Relaxed structures from a DFT study of Si at the coincidence interface of Ru(0001) with N-terminated wurtzite AlN(000-1)

They can include metastable forms and reference structures, such as a clean host or a free molecule. Learned potentials proposed many of the starting structures, and made any amorphous part.

A periodic cell (Al36N36Ru83Si), relaxed in r2SCAN with the first 30 atoms held:
156
Lattice="8.1129 4.684 0 -8.1129 4.684 0 0 0 25.2926" pbc="T T T"
N 0.906 1.561 21.113
N -1.788 3.129 21.113
N 3.62 3.129 21.113
N -4.504 4.696 21.113
N 0.905 4.696 21.113
N 6.314 4.696 21.113
N -1.799 6.245 21.113
N 3.61 6.245 21.113
N 0.916 7.813 21.113
Al -2.707 1.585 21.735
Al 2.702 1.585 21.735
Al -5.381 3.128 21.735
Al 0.028 3.128 21.735
Al -2.707 4.673 21.735
Al 2.701 4.673 21.735
Al -0.002 6.269 21.735
Al -2.676 7.812 21.735
Al -0.003 9.357 21.735
Ru 0.454 0.797 24.233
Ru -3.598 3.129 24.205
Ru -0.901 3.12 24.233
Ru 1.81 3.129 24.205
Ru 4.508 3.12 24.233
Ru -4.94 5.469 24.233
Ru -2.25 5.481 24.233
Ru 0.469 5.469 24.233
Ru 3.159 5.481 24.233
Ru 5.878 5.469 24.233
Ru -0.894 7.813 24.205
Ru 1.803 7.804 24.233
Ru -0.893 1.567 1.019
Ru 1.833 1.574 1.01
Ru -4.958 3.888 1.015
Ru -2.261 3.927 1.015
Ru 0.453 3.887 1.012
Ru 3.146 3.926 1.011
Ru 5.86 3.888 1.015
Ru -3.597 6.251 1.019
Ru -0.872 6.256 1.014
Ru 1.811 6.251 1.019
Ru 4.538 6.256 1.014
Ru 0.444 8.61 1.015
Ru 0.464 0.795 3.125
Ru -3.597 3.129 3.132
Ru -0.9 3.129 3.128
Ru 4.507 3.129 3.125
Ru -4.946 5.465 3.128
Ru -2.24 5.478 3.129
Ru 0.463 5.464 3.125
Ru 3.168 5.478 3.129
Ru 5.87 5.465 3.128
Ru -0.893 7.813 3.134
Ru 1.804 7.814 3.129
Ru 1.812 3.129 3.151
Ru -0.896 1.565 5.276
Ru 1.811 1.562 5.272
Ru -4.947 3.906 5.271
Ru -2.251 3.909 5.271
Ru 0.453 3.912 5.271
Ru 3.167 3.913 5.271
Ru 5.871 3.914 5.269
Ru -3.595 6.249 5.277
Ru -0.898 6.253 5.271
Ru 1.811 6.254 5.277
Ru 4.517 6.257 5.271
Ru 0.46 8.588 5.27
Ru 0.428 0.771 7.392
Ru -3.597 3.129 7.438
Ru -0.899 3.116 7.402
Ru 1.811 3.13 7.399
Ru 4.545 3.111 7.391
Ru -4.935 5.473 7.402
Ru -2.256 5.461 7.435
Ru 0.462 5.506 7.391
Ru 3.156 5.482 7.402
Ru 5.866 5.487 7.435
Ru -0.894 7.814 7.427
Ru 1.826 7.808 7.435
Ru 1.782 1.545 9.448
Ru 0.454 3.948 9.448
Ru 3.199 3.896 9.448
Ru 5.877 3.95 9.541
Ru -0.932 6.241 9.542
Ru 0.49 8.566 9.542
Ru -0.878 1.583 9.575
Ru -2.204 3.88 9.565
Ru -4.943 3.96 9.564
Ru 1.817 6.231 9.574
Ru 4.47 6.233 9.565
Ru -3.616 6.256 9.574
Si 1.811 3.129 11.353
Ru -0.894 7.816 11.54
Ru 0.386 0.637 11.617
Ru -3.598 3.132 11.569
Ru 4.684 3.139 11.617
Ru -2.342 5.327 11.627
Ru 0.366 5.614 11.618
Ru 5.793 5.63 11.628
Ru 1.987 7.797 11.626
Ru -0.586 3.127 11.658
Ru 3.008 5.207 11.658
Ru -5.1 5.737 11.658
N 0.013 0.026 13.691
N -2.685 1.558 13.684
N -0.023 3.126 13.745
N 5.394 3.123 13.692
N -2.696 4.704 13.684
N 2.724 4.716 13.746
N -5.385 6.226 13.746
N 0.021 6.235 13.692
N 2.698 7.806 13.684
Al 6.317 4.684 14.243
Al -1.792 6.254 14.243
Al 0.904 7.814 14.242
Al 0.914 1.577 14.259
Al -1.806 3.131 14.253
Al 3.601 3.128 14.259
Al -4.498 4.679 14.254
Al 0.914 4.679 14.259
Al 3.62 6.258 14.253
N 6.318 4.686 16.149
N -1.793 6.254 16.149
N 0.904 7.813 16.148
N 0.909 1.569 16.164
N -1.808 3.13 16.159
N 3.61 3.128 16.164
N -4.496 4.678 16.16
N 0.91 4.688 16.164
N 3.62 6.26 16.159
Al 0.007 0.007 16.73
Al -2.696 1.566 16.735
Al -5.403 3.127 16.735
Al 0.002 3.129 16.729
Al 5.415 3.128 16.73
Al -2.697 4.691 16.735
Al 2.714 4.693 16.729
Al -5.4 6.247 16.729
Al 0.008 6.25 16.73
N 0.006 0.004 18.632
N -2.696 1.567 18.635
N 2.712 1.567 18.632
N -5.402 3.128 18.635
N 0.007 3.128 18.633
N 5.418 3.128 18.632
N -2.697 4.69 18.635
N 2.712 4.69 18.633
N 0.006 6.253 18.632
Al 0.907 1.565 19.207
Al -1.792 3.129 19.21
Al 3.616 3.128 19.208
Al -4.502 4.692 19.21
Al 0.907 4.692 19.207
Al 6.316 4.691 19.211
Al -1.797 6.249 19.211
Al 3.612 6.248 19.21
Al 0.911 7.812 19.211

A periodic cell (Al36N36Ru83Si), relaxed in r2SCAN with the first 30 atoms held:
156
Lattice="8.1129 4.684 0 -8.1129 4.684 0 0 0 25.2926" pbc="T T T"
N 0.906 1.561 21.113
N -1.788 3.129 21.113
N 3.62 3.129 21.113
N -4.504 4.696 21.113
N 0.905 4.696 21.113
N 6.314 4.696 21.113
N -1.799 6.245 21.113
N 3.61 6.245 21.113
N 0.916 7.813 21.113
Al -2.707 1.585 21.735
Al 2.702 1.585 21.735
Al -5.381 3.128 21.735
Al 0.028 3.128 21.735
Al -2.707 4.673 21.735
Al 2.701 4.673 21.735
Al -0.002 6.269 21.735
Al -2.676 7.812 21.735
Al -0.003 9.357 21.735
Ru 0.454 0.797 24.233
Ru -3.598 3.129 24.205
Ru -0.901 3.12 24.233
Ru 1.81 3.129 24.205
Ru 4.508 3.12 24.233
Ru -4.94 5.469 24.233
Ru -2.25 5.481 24.233
Ru 0.469 5.469 24.233
Ru 3.159 5.481 24.233
Ru 5.878 5.469 24.233
Ru -0.894 7.813 24.205
Ru 1.803 7.804 24.233
Ru -0.892 1.562 1.016
Ru 1.83 1.565 1.012
Ru -4.959 3.883 1.018
Ru -2.263 3.922 1.016
Ru 0.45 3.884 1.017
Ru 3.148 3.922 1.016
Ru 5.859 3.883 1.018
Ru -3.598 6.247 1.019
Ru -0.873 6.249 1.017
Ru 1.81 6.245 1.02
Ru 4.536 6.251 1.016
Ru 0.443 8.607 1.012
Ru 0.463 0.781 3.149
Ru -3.6 3.12 3.136
Ru -0.902 3.12 3.128
Ru 1.808 3.119 3.13
Ru 4.508 3.121 3.133
Ru -4.948 5.452 3.129
Ru -2.241 5.466 3.132
Ru 0.46 5.452 3.132
Ru 3.168 5.467 3.132
Ru 5.87 5.452 3.128
Ru -0.895 7.805 3.131
Ru 1.802 7.806 3.127
Ru -0.897 1.553 5.269
Ru 1.809 1.552 5.273
Ru -4.953 3.893 5.29
Ru -2.249 3.895 5.275
Ru 0.454 3.892 5.287
Ru 3.163 3.895 5.273
Ru 5.864 3.894 5.289
Ru -3.598 6.234 5.268
Ru -0.899 6.231 5.273
Ru 1.809 6.233 5.267
Ru 4.511 6.236 5.275
Ru 0.456 8.574 5.273
Ru 0.449 0.758 7.415
Ru -3.602 3.109 7.438
Ru -0.893 3.104 7.416
Ru 1.81 3.114 7.41
Ru 4.521 3.102 7.431
Ru -2.258 5.441 7.422
Ru 3.153 5.445 7.42
Ru -4.952 5.457 7.415
Ru 0.454 5.457 7.427
Ru 5.858 5.455 7.41
Ru -0.899 7.791 7.408
Ru 1.82 7.786 7.409
Ru -0.871 1.525 9.521
Ru 1.762 1.53 9.501
Ru 0.455 3.904 9.541
Ru 3.186 3.867 9.534
Ru 5.875 3.915 9.539
Ru -0.925 6.211 9.529
Ru 4.475 6.217 9.541
Ru 0.475 8.577 9.515
Ru -4.958 3.921 9.554
Ru -2.223 3.858 9.552
Ru -3.6 6.222 9.563
Ru 1.804 6.221 9.55
Ru 1.802 3.086 11.545
Ru -0.921 7.762 11.545
Ru -0.711 3.04 11.624
Ru -3.599 3.105 11.56
Ru 4.662 3.114 11.614
Ru -2.324 5.314 11.61
Ru 3.067 5.3 11.605
Ru -5.098 5.582 11.605
Ru 0.387 5.581 11.599
Ru 5.787 5.55 11.598
Ru 1.944 7.772 11.609
Si 0.276 0.459 11.862
N 0.05 0.101 13.69
N -2.681 1.583 13.68
N 2.72 1.588 13.69
N -5.412 3.148 13.69
N -0.004 3.148 13.709
N 5.41 3.154 13.689
N -2.689 4.734 13.687
N 2.72 4.734 13.694
N 0.019 6.277 13.673
Al -1.798 3.158 14.238
Al 3.615 3.16 14.238
Al -4.495 4.713 14.233
Al 0.912 4.717 14.235
Al 6.317 4.72 14.242
Al -1.79 6.279 14.237
Al 3.622 6.28 14.233
Al 0.919 7.838 14.24
Al 0.937 1.638 14.299
N -1.799 3.15 16.147
N 3.613 3.15 16.146
N -4.495 4.707 16.143
N 0.914 4.71 16.144
N 6.33 4.707 16.142
N -1.788 6.276 16.144
N 3.622 6.276 16.144
N 0.904 7.839 16.142
N 0.919 1.597 16.178
Al 0.013 0.028 16.738
Al -2.693 1.587 16.725
Al 2.725 1.587 16.737
Al -5.398 3.148 16.722
Al 5.42 3.148 16.723
Al 0.005 3.157 16.734
Al -2.694 4.711 16.724
Al 2.716 4.713 16.723
Al 0.011 6.272 16.725
N 0.009 0.017 18.632
N -2.695 1.579 18.626
N 2.717 1.58 18.633
N -5.399 3.14 18.624
N 0.009 3.143 18.632
N 5.42 3.141 18.625
N -2.696 4.701 18.626
N 2.713 4.701 18.626
N 0.01 6.265 18.626
Al 0.91 1.577 19.21
Al -1.792 3.14 19.21
Al 3.619 3.141 19.21
Al -4.499 4.702 19.211
Al 0.91 4.705 19.211
Al 6.317 4.703 19.212
Al -1.795 6.26 19.209
Al 3.614 6.259 19.208
Al 0.914 7.823 19.211

A periodic cell (Al36N36Ru83Si), relaxed in r2SCAN with the first 30 atoms held:
156
Lattice="8.1129 4.684 0 -8.1129 4.684 0 0 0 25.2926" pbc="T T T"
N 0.906 1.561 21.113
N -1.788 3.129 21.113
N 3.62 3.129 21.113
N -4.504 4.696 21.113
N 0.905 4.696 21.113
N 6.314 4.696 21.113
N -1.799 6.245 21.113
N 3.61 6.245 21.113
N 0.916 7.813 21.113
Al -2.707 1.585 21.735
Al 2.702 1.585 21.735
Al -5.381 3.128 21.735
Al 0.028 3.128 21.735
Al -2.707 4.673 21.735
Al 2.701 4.673 21.735
Al -0.002 6.269 21.735
Al -2.676 7.812 21.735
Al -0.003 9.357 21.735
Ru 0.454 0.797 24.233
Ru -3.598 3.129 24.205
Ru -0.901 3.12 24.233
Ru 1.81 3.129 24.205
Ru 4.508 3.12 24.233
Ru -4.94 5.469 24.233
Ru -2.25 5.481 24.233
Ru 0.469 5.469 24.233
Ru 3.159 5.481 24.233
Ru 5.878 5.469 24.233
Ru -0.894 7.813 24.205
Ru 1.803 7.804 24.233
Ru -0.89 1.57 1.019
Ru 1.837 1.574 1.018
Ru -4.954 3.892 1.017
Ru -2.257 3.93 1.024
Ru 0.453 3.891 1.016
Ru 3.152 3.93 1.02
Ru 5.862 3.892 1.019
Ru -3.594 6.252 1.019
Ru -0.868 6.258 1.015
Ru 1.814 6.253 1.022
Ru 4.541 6.259 1.015
Ru 0.448 8.614 1.019
Ru 0.471 0.798 3.133
Ru -3.59 3.134 3.143
Ru -0.895 3.135 3.139
Ru 1.818 3.135 3.136
Ru 4.514 3.134 3.133
Ru -4.938 5.468 3.141
Ru -2.233 5.482 3.141
Ru 0.465 5.468 3.14
Ru 3.177 5.482 3.133
Ru 5.877 5.473 3.141
Ru -0.886 7.818 3.135
Ru 1.81 7.82 3.133
Ru -0.882 1.571 5.274
Ru 1.819 1.575 5.284
Ru -4.945 3.918 5.279
Ru -2.237 3.918 5.309
Ru 0.473 3.918 5.276
Ru 3.172 3.917 5.276
Ru 5.876 3.919 5.278
Ru -3.591 6.264 5.275
Ru -0.882 6.263 5.28
Ru 1.82 6.259 5.274
Ru 4.523 6.254 5.28
Ru 0.469 8.602 5.274
Ru 0.466 0.795 7.428
Ru -3.571 3.149 7.415
Ru -0.886 3.146 7.408
Ru 1.821 3.14 7.432
Ru 4.538 3.142 7.424
Ru -4.945 5.496 7.42
Ru -2.237 5.462 7.412
Ru 0.484 5.493 7.424
Ru 3.167 5.475 7.426
Ru 5.884 5.481 7.422
Ru -0.879 7.828 7.425
Ru 1.829 7.819 7.425
Ru 1.795 1.571 9.549
Ru 3.209 3.899 9.545
Ru 5.891 3.948 9.546
Ru -4.921 3.964 9.537
Ru -0.886 6.239 9.538
Ru 4.522 6.242 9.541
Ru 0.506 8.584 9.546
Ru -0.892 1.584 9.568
Si -2.181 3.897 9.562
Ru 0.471 3.964 9.556
Ru -3.586 6.255 9.552
Ru 1.836 6.271 9.569
Ru -3.523 3.154 11.509
Ru -0.864 7.816 11.549
Ru 0.402 0.665 11.613
Ru 1.846 3.141 11.556
Ru 4.692 3.124 11.616
Ru -2.281 5.34 11.571
Ru 3.116 5.352 11.609
Ru -5.003 5.612 11.616
Ru 0.411 5.617 11.621
Ru 5.808 5.602 11.629
Ru 2.009 7.826 11.625
Ru -0.706 3.127 11.669
N -0.007 0.008 13.682
N -0.025 3.106 13.706
N 5.379 3.109 13.685
N -2.717 4.67 13.674
N 2.7 4.694 13.673
N -5.403 6.224 13.687
N -0.001 6.221 13.685
N 5.413 6.217 13.69
N 2.659 7.795 13.699
Al 0.9 1.552 14.244
Al -1.823 3.11 14.244
Al 3.591 3.117 14.236
Al -4.515 4.663 14.236
Al 0.895 4.671 14.239
Al 6.302 4.665 14.243
Al -1.821 6.225 14.215
Al 3.599 6.248 14.233
Al 0.877 7.798 14.243
N 0.901 1.558 16.148
N -1.813 3.115 16.149
N 3.594 3.119 16.143
N -4.511 4.673 16.145
N 0.9 4.674 16.145
N 6.307 4.672 16.148
N -1.808 6.241 16.133
N 3.603 6.244 16.142
N 0.886 7.801 16.149
Al -0.005 3.117 16.724
Al -2.709 4.68 16.721
Al 2.701 4.682 16.724
Al -5.41 6.238 16.724
Al -0.008 6.238 16.721
Al 5.404 6.237 16.725
Al -2.71 7.797 16.72
Al 2.695 7.801 16.722
Al -0.005 9.364 16.728
N 0 -0.001 18.629
N -2.705 1.561 18.627
N 2.705 1.562 18.627
N -5.408 3.122 18.626
N 0.002 3.122 18.627
N -2.704 4.683 18.625
N 2.705 4.683 18.627
N -0.001 6.245 18.625
N -2.703 7.805 18.625
Al 0.902 1.559 19.208
Al -1.799 3.123 19.206
Al 3.61 3.123 19.207
Al -4.508 4.686 19.207
Al 0.901 4.687 19.207
Al 6.309 4.686 19.207
Al -1.804 6.242 19.207
Al 3.605 6.243 19.208
Al 0.905 7.806 19.207

A periodic cell (Al36N36Ru83Si), relaxed in r2SCAN with the first 30 atoms held:
156
Lattice="8.1129 4.684 0 -8.1129 4.684 0 0 0 25.2926" pbc="T T T"
N 0.906 1.561 21.113
N -1.788 3.129 21.113
N 3.62 3.129 21.113
N -4.504 4.696 21.113
N 0.905 4.696 21.113
N 6.314 4.696 21.113
N -1.799 6.245 21.113
N 3.61 6.245 21.113
N 0.916 7.813 21.113
Al -2.707 1.585 21.735
Al 2.702 1.585 21.735
Al -5.381 3.128 21.735
Al 0.028 3.128 21.735
Al -2.707 4.673 21.735
Al 2.701 4.673 21.735
Al -0.002 6.269 21.735
Al -2.676 7.812 21.735
Al -0.003 9.357 21.735
Ru 0.454 0.797 24.233
Ru -3.598 3.129 24.205
Ru -0.901 3.12 24.233
Ru 1.81 3.129 24.205
Ru 4.508 3.12 24.233
Ru -4.94 5.469 24.233
Ru -2.25 5.481 24.233
Ru 0.469 5.469 24.233
Ru 3.159 5.481 24.233
Ru 5.878 5.469 24.233
Ru -0.894 7.813 24.205
Ru 1.803 7.804 24.233
Ru -0.893 1.568 1.026
Ru 1.833 1.573 1.016
Ru -4.958 3.888 1.019
Ru -2.261 3.928 1.016
Ru 0.45 3.888 1.015
Ru 3.147 3.928 1.019
Ru 5.859 3.889 1.017
Ru -3.598 6.252 1.023
Ru -0.871 6.258 1.018
Ru 1.811 6.252 1.024
Ru 4.538 6.257 1.014
Ru 0.443 8.613 1.015
Ru 0.464 0.796 3.14
Ru -3.594 3.129 3.145
Ru -0.902 3.132 3.14
Ru 1.807 3.13 3.145
Ru 4.508 3.132 3.132
Ru -4.948 5.466 3.132
Ru -2.24 5.479 3.133
Ru 0.461 5.465 3.134
Ru 3.169 5.48 3.135
Ru 5.87 5.466 3.14
Ru -0.893 7.819 3.145
Ru 1.802 7.816 3.134
Ru -0.894 1.57 5.303
Ru 1.812 1.567 5.282
Ru -4.952 3.913 5.28
Ru -2.246 3.915 5.282
Ru 0.458 3.917 5.277
Ru 3.162 3.912 5.281
Ru 5.862 3.911 5.281
Ru -3.6 6.254 5.268
Ru -0.895 6.254 5.281
Ru 1.809 6.253 5.272
Ru 4.508 6.253 5.278
Ru 0.46 8.592 5.278
Ru 0.438 0.798 7.411
Ru -3.609 3.135 7.423
Ru -0.89 3.111 7.411
Ru 1.816 3.139 7.423
Ru 4.518 3.127 7.423
Ru -4.949 5.48 7.424
Ru -2.253 5.473 7.424
Ru 0.456 5.485 7.43
Ru 3.153 5.468 7.431
Ru 5.883 5.489 7.41
Ru -0.893 7.807 7.422
Ru 1.819 7.812 7.43
Ru 1.768 1.581 9.54
Ru -4.946 3.947 9.546
Ru -2.234 3.873 9.54
Ru 0.469 3.934 9.548
Ru 3.186 3.892 9.548
Ru 5.894 3.946 9.538
Ru -0.926 6.245 9.548
Ru 4.49 6.258 9.55
Ru 0.467 8.576 9.55
Si -0.896 1.571 9.625
Ru -3.599 6.255 9.558
Ru 1.809 6.256 9.564
Ru 0.382 0.669 11.617
Ru -3.606 3.133 11.571
Ru -0.752 3.128 11.614
Ru 1.808 3.142 11.571
Ru 4.669 3.131 11.603
Ru -2.325 5.34 11.605
Ru 3.086 5.351 11.611
Ru -5.027 5.611 11.606
Ru 0.386 5.603 11.612
Ru 5.798 5.601 11.617
Ru -0.891 7.818 11.571
Ru 1.954 7.814 11.609
N 0.003 0.016 13.685
N -2.681 1.561 13.688
N -0.001 3.114 13.685
N 5.4 3.122 13.683
N -2.691 4.704 13.682
N 2.721 4.706 13.681
N -5.388 6.234 13.685
N 0.021 6.231 13.684
N 2.692 7.807 13.681
Al 0.914 1.562 14.239
Al -1.794 3.13 14.238
Al 3.609 3.126 14.234
Al -4.497 4.682 14.235
Al 0.913 4.678 14.236
Al 6.314 4.685 14.239
Al -1.791 6.253 14.235
Al 3.62 6.256 14.236
Al 0.9 7.811 14.235
N 0.913 1.566 16.145
N -1.798 3.129 16.145
N 3.608 3.127 16.142
N -4.497 4.682 16.142
N 0.913 4.682 16.143
N 6.318 4.683 16.145
N -1.791 6.254 16.142
N 3.617 6.254 16.143
N 0.904 7.81 16.143
Al 0.007 0.004 16.723
Al -2.695 1.566 16.723
Al -5.403 3.126 16.723
Al 0.008 3.125 16.723
Al 5.414 3.126 16.723
Al -2.695 4.69 16.723
Al 2.714 4.69 16.723
Al -5.399 6.247 16.722
Al 0.01 6.247 16.722
N 0.007 0.004 18.626
N -2.697 1.568 18.626
N 2.712 1.567 18.625
N -5.4 3.127 18.625
N 0.009 3.127 18.626
N 5.417 3.127 18.626
N -2.697 4.688 18.626
N 2.712 4.688 18.625
N 0.008 6.25 18.625
Al 0.908 1.563 19.207
Al -1.792 3.128 19.207
Al 3.616 3.128 19.207
Al -4.501 4.691 19.207
Al 0.908 4.691 19.207
Al 6.316 4.691 19.207
Al -1.796 6.248 19.207
Al 3.612 6.248 19.207
Al 0.912 7.811 19.207

A periodic cell (Al36N36Ru84Si), relaxed in r2SCAN with the first 30 atoms held:
157
Lattice="8.1129 4.684 0 -8.1129 4.684 0 0 0 25.2926" pbc="T T T"
N 0.906 1.561 21.113
N -1.788 3.129 21.113
N 3.62 3.129 21.113
N -4.504 4.696 21.113
N 0.905 4.696 21.113
N 6.314 4.696 21.113
N -1.799 6.245 21.113
N 3.61 6.245 21.113
N 0.916 7.813 21.113
Al -2.707 1.585 21.735
Al 2.702 1.585 21.735
Al -5.381 3.128 21.735
Al 0.028 3.128 21.735
Al -2.707 4.673 21.735
Al 2.701 4.673 21.735
Al -0.002 6.269 21.735
Al -2.676 7.812 21.735
Al -0.003 9.357 21.735
Ru 0.454 0.797 24.233
Ru -3.598 3.129 24.205
Ru -0.901 3.12 24.233
Ru 1.81 3.129 24.205
Ru 4.508 3.12 24.233
Ru -4.94 5.469 24.233
Ru -2.25 5.481 24.233
Ru 0.469 5.469 24.233
Ru 3.159 5.481 24.233
Ru 5.878 5.469 24.233
Ru -0.894 7.813 24.205
Ru 1.803 7.804 24.233
Ru -0.893 1.567 0.999
Ru 1.832 1.572 1.004
Ru -4.959 3.889 1.003
Ru -2.26 3.926 1.005
Ru 0.451 3.888 1.002
Ru 3.149 3.928 1.003
Ru 5.86 3.889 1.005
Ru -3.597 6.251 1.005
Ru -0.872 6.255 1.002
Ru 1.811 6.251 1.007
Ru 4.537 6.256 1
Ru 0.444 8.611 1.001
Ru 0.463 0.795 3.112
Ru -3.598 3.129 3.108
Ru -0.902 3.127 3.111
Ru 1.81 3.129 3.108
Ru 4.507 3.131 3.106
Ru -4.947 5.463 3.106
Ru -2.239 5.477 3.107
Ru 0.461 5.463 3.106
Ru 3.171 5.478 3.107
Ru 5.873 5.465 3.111
Ru -0.893 7.814 3.108
Ru 1.801 7.815 3.106
Ru -0.894 1.567 5.235
Ru -4.953 3.911 5.237
Ru 0.457 3.911 5.241
Ru 3.165 3.912 5.237
Ru 5.865 3.91 5.25
Ru -0.893 6.249 5.237
Ru -3.597 6.251 5.231
Ru 1.811 6.251 5.233
Ru 4.515 6.25 5.242
Ru 0.46 8.594 5.242
Ru 1.812 1.566 5.251
Ru -2.244 3.911 5.251
Ru 0.456 0.777 7.369
Ru -3.602 3.133 7.353
Ru -0.882 3.131 7.369
Ru 1.816 3.131 7.353
Ru 4.522 3.123 7.37
Ru -4.947 5.479 7.37
Ru -2.254 5.469 7.37
Ru 0.458 5.483 7.37
Ru 3.153 5.463 7.371
Ru 5.861 5.479 7.369
Ru -0.895 7.807 7.353
Ru 1.823 7.808 7.37
Ru -0.893 1.568 9.477
Ru 1.79 1.564 9.487
Ru -4.946 3.942 9.485
Ru -2.23 3.892 9.487
Ru 0.49 3.946 9.46
Ru 3.19 3.892 9.487
Ru 5.877 3.931 9.486
Ru -0.921 6.239 9.486
Ru -3.596 6.252 9.507
Ru 1.812 6.252 9.511
Ru 4.47 6.261 9.46
Ru 0.476 8.55 9.46
Ru 0.547 0.626 11.518
Ru -3.601 3.145 11.479
Ru 1.826 3.126 11.479
Ru -0.796 3.285 11.517
Ru 5.684 5.475 11.517
Ru -0.906 7.804 11.479
Ru 4.651 3.113 11.557
Ru 3.076 5.342 11.573
Ru -2.325 5.362 11.557
Ru -5.004 5.596 11.557
Ru 0.391 5.613 11.574
Ru 1.97 7.802 11.573
Si -0.894 1.568 12.989
N -5.407 3.134 13.695
N -2.703 4.722 13.708
N 2.719 4.693 13.694
N -5.37 6.241 13.708
N 0.006 6.244 13.694
N -2.721 7.792 13.708
N -0.045 0.178 13.838
N -2.522 1.527 13.838
N -0.115 2.998 13.838
Al 3.614 3.124 14.239
Al -4.496 4.693 14.24
Al 0.906 4.687 14.202
Al -1.8 6.253 14.24
Al 3.618 6.251 14.203
Al 0.907 7.817 14.202
Al 1.078 1.577 14.447
Al -1.888 3.271 14.447
Al 6.241 4.539 14.447
N 0.903 4.675 16.121
N 3.629 6.254 16.121
N 0.899 7.825 16.121
N 3.611 3.125 16.161
N -4.496 4.69 16.161
N -1.797 6.255 16.161
N 0.936 1.577 16.27
N -1.818 3.147 16.27
N 6.313 4.661 16.27
Al -5.403 3.126 16.717
Al 2.71 4.692 16.717
Al 0.01 6.251 16.717
Al 0.012 3.147 16.788
Al -8.092 4.676 16.788
Al -2.715 4.721 16.794
Al 5.398 6.246 16.788
Al -5.365 6.251 16.793
Al -2.715 7.781 16.793
N -5.401 3.126 18.617
N 2.709 4.691 18.617
N 0.01 6.253 18.617
N -2.704 1.566 18.66
N 0.01 3.135 18.66
N -8.101 4.684 18.66
N -2.703 4.699 18.663
N -5.39 6.252 18.663
N -2.701 7.803 18.663
Al 0.912 1.566 19.231
Al -1.796 3.132 19.231
Al 3.613 3.135 19.235
Al -4.505 4.686 19.235
Al 0.911 4.7 19.226
Al 6.315 4.688 19.231
Al -1.79 6.249 19.235
Al 3.604 6.248 19.226
Al 0.916 7.806 19.226
